Relaxed surfaces of MgBi2Cs4 (Pbca)

Miller indices refer to the conventional cell with roughly a = 14.5 Å, b = 10.9 Å, c = 9.5 Å. A slab's termination, or an adsorbate's site, needn't be the most stable one. Unless it was free, the lattice is the bulk crystal's, which may come from another functional.

A (111) slab (16 Bi, 32 Cs and 8 Mg atoms), relaxed in r2SCAN with the first 18 atoms held:
56
Lattice="14.5715 0 0 6.2032 16.0276 0 0 0 28.7982" pbc="T T F"
Cs 13.974 15.696 12.15
Cs 3.077 1.054 12.311
Bi 11.874 4.521 12.958
Cs 16.165 5.167 13.476
Cs 11.984 0.427 13.558
Bi 5.444 4.19 13.616
Cs 13.465 11.647 13.609
Cs 4.606 8.247 13.943
Cs 8.82 6.664 14.172
Cs 18.158 12.602 14.626
Cs 7.8 11.02 14.856
Cs 8.791 2.812 15.241
Cs 13.513 7.619 15.189
Bi 6.962 15.077 15.182
Cs 10.813 14.099 15.323
Bi 15.104 14.745 15.841
Cs 3.126 2.185 16.487
Cs 13.004 3.57 16.648
Cs 3.806 0.452 8.241
Cs 13.779 13.823 8.643
Cs 11.209 0.866 8.677
Cs 15.403 5.655 8.653
Bi 7.269 2.033 8.94
Cs 5.185 10.902 9.056
Bi 15.051 1.925 9.43
Cs 9.337 5.165 9.949
Cs 4.993 6.481 10.275
Bi 17.22 13.59 10.675
Cs 12.034 8.224 10.996
Mg 16.405 11.016 10.968
Mg 9.343 11.248 10.987
Mg 13.47 3.241 11.185
Bi 7.807 8.989 11.198
Bi 10.819 13.523 11.204
Mg 6.345 3.047 11.291
Cs 6.596 14.351 11.282
Bi 15.931 8.396 11.508
Bi 11.047 10.871 17.29
Mg 14.429 0.192 17.507
Cs 5.81 4.916 17.516
Bi 16.159 5.744 17.594
Bi 4.599 10.278 17.6
Mg 13.508 16.025 17.614
Mg 17.635 8.018 17.812
Mg 10.573 8.251 17.83
Cs 14.944 11.042 17.802
Bi 9.758 5.677 18.123
Cs 7.414 12.785 18.523
Cs 17.641 14.101 18.85
Bi 5.724 1.313 19.368
Cs 7.221 8.364 19.742
Bi 13.506 1.206 19.858
Cs 9.566 2.372 20.121
Cs 11.575 13.612 20.146
Cs 13.199 5.443 20.155
Cs 2.397 2.787 20.558

A (110) slab (16 Bi, 32 Cs and 8 Mg atoms), relaxed in r2SCAN with the first 28 atoms held:
56
Lattice="9.5074 0 0 0 18.0807 0 0 0 32.9531" pbc="T T F"
Cs 1.205 12.902 12.562
Bi 6.573 13.607 12.656
Bi 2.934 5.256 13.551
Cs 5.603 8.522 13.756
Cs 0.85 8.57 13.817
Cs 1.205 1.576 14.325
Mg 4.754 3.372 14.291
Cs 8.302 5.168 14.256
Mg 4.754 12.412 14.291
Cs 3.904 16.303 14.825
Cs 8.658 16.255 14.764
Bi 6.573 1.488 15.031
Bi 2.934 11.218 15.925
Cs 8.302 11.922 16.019
Cs 3.549 7.234 16.934
Bi 7.688 7.938 17.028
Bi 1.82 17.669 17.923
Cs 8.658 2.854 18.128
Cs 3.904 2.901 18.189
Cs 5.959 17.581 18.628
Mg 0 6.744 18.663
Cs 3.549 13.988 18.697
Mg 0 15.784 18.663
Cs 5.603 10.587 19.136
Cs 0.85 10.634 19.197
Bi 7.688 13.9 19.402
Bi 1.82 5.55 20.297
Cs 5.959 6.254 20.391
Cs 8.723 4.59 7.809
Cs 3.535 0.548 8.107
Bi 7.401 0.881 8.349
Cs 8.789 14.488 9.312
Bi 2.044 10.725 9.569
Cs 3.894 14.06 9.668
Mg 0.011 8.934 9.811
Cs 5.979 10.608 9.922
Mg 9.434 0.246 10.056
Cs 3.496 6.98 10.083
Bi 7.61 7.097 10.573
Cs 6.266 3.562 11.024
Bi 1.858 16.873 11.382
Cs 5.871 17.463 11.718
Cs 1.117 1.694 21.235
Bi 6.612 2.283 21.571
Cs 1.513 15.595 21.929
Bi 2.856 12.059 22.38
Mg 4.68 0.83 22.897
Cs 8.249 12.176 22.87
Cs 1.225 8.548 23.031
Mg 4.764 10.223 23.142
Cs 8.647 5.097 23.285
Bi 6.797 8.431 23.384
Cs 4.036 4.668 23.642
Bi 2.647 0.195 24.604
Cs 8.289 0.528 24.846
Cs 3.969 14.566 25.144
